Relaxed point defects in AlLi4Ag11 (I4/mmm)

Each is one defect in a periodic cell, named by the atoms that it adds and removes. Nearby atoms may have rearranged, and its site needn't be the most stable one. Unless it was free, the lattice is the bulk crystal's, which may come from another functional.

One Li vacancy (Ag44Al4Li15), relaxed in r2SCAN:
63
Lattice="0 8.1729 -7.8349 -8.1729 0 -7.8349 -16.3457 16.3457 -15.6698" pbc="T T T"
Al -20.435 20.429 -27.417
Ag -22.461 20.417 -25.511
Ag -20.437 22.455 -25.532
Ag -20.435 16.353 -23.505
Li -18.426 18.436 -23.505
Ag -18.374 16.347 -21.615
Ag -22.491 16.366 -21.635
Ag -16.345 18.372 -21.614
Ag -16.343 22.496 -21.615
Ag -20.435 14.288 -21.477
Ag -14.286 20.43 -21.481
Li -18.342 14.349 -19.585
Li -14.35 14.349 -19.587
Ag -16.342 16.35 -19.583
Ag -12.264 16.35 -19.583
Li -18.343 18.342 -19.587
Li -14.348 18.343 -19.597
Ag -16.342 20.428 -19.583
Ag -18.409 12.254 -17.697
Ag -14.286 12.257 -17.694
Ag -12.262 14.288 -17.697
Ag -12.274 18.403 -17.676
Ag -16.345 10.199 -17.56
Ag -16.343 14.323 -17.559
Ag -10.201 16.347 -17.559
Ag -14.319 16.366 -17.539
Li -14.256 10.263 -15.67
Li -10.265 10.262 -15.67
Ag -16.346 12.261 -15.67
Ag -12.259 12.26 -15.67
Li -14.257 14.254 -15.67
Li -10.264 14.255 -15.67
Al -8.174 16.344 -15.67
Ag -14.32 8.174 -13.779
Ag -10.195 8.176 -13.781
Ag -8.153 10.2 -13.801
Ag -8.171 14.318 -13.78
Ag -6.115 12.244 -13.664
Ag -12.264 6.11 -13.643
Ag -12.261 10.232 -13.646
Ag -10.231 12.257 -13.643
Li -10.169 6.176 -11.754
Li -6.177 6.176 -11.753
Ag -8.169 8.177 -11.757
Li -10.17 10.169 -11.753
Ag -8.169 12.255 -11.757
Li -6.175 10.171 -11.743
Ag -10.231 4.084 -9.862
Ag -4.088 10.232 -9.859
Ag -8.153 2.027 -9.704
Ag -8.171 6.145 -9.725
Ag -6.147 8.174 -9.725
Ag -2.023 8.176 -9.724
Al -8.16 0.013 -7.835
Ag -8.166 4.083 -7.835
Ag -4.101 4.072 -7.835
Li -6.083 6.093 -7.835
Li -2.1 6.073 -7.835
Ag -4.085 8.173 -7.835
Ag -4.101 2.058 -5.829
Ag -2.063 4.081 -5.808
Ag -4.091 0.004 -3.922
Al -4.09 4.083 -3.922
